Relaxed crystal structures

LaMnGa (P-62m), relaxed in r2SCAN:
{"group": "P-62m", "cell": {"a": 7.36, "c": 4.517}, "sites": [["La", "3f", 0.4244, 0, 0], ["Mn", "3g", 0.7739, 0, 0.5], ["Ga", "1a", 0, 0, 0], ["Ga", "2d", "1/3", "2/3", 0.5]]}

LiY3Mn3Ge2 (P-62m), relaxed in r2SCAN:
{"group": "P-62m", "cell": {"a": 7.041, "c": 4.271}, "sites": [["Y", "3f", 0.4159, 0, 0], ["Mn", "3g", 0.7613, 0, 0.5], ["Li", "1a", 0, 0, 0], ["Ge", "2d", "1/3", "2/3", 0.5]]}

Y3Mn3Ga2Al (P-62m), relaxed in r2SCAN:
{"group": "P-62m", "cell": {"a": 7.036, "c": 4.372}, "sites": [["Y", "3f", 0.4386, 0, 0], ["Mn", "3g", 0.7687, 0, 0.5], ["Al", "1a", 0, 0, 0], ["Ga", "2d", "1/3", "2/3", 0.5]]}
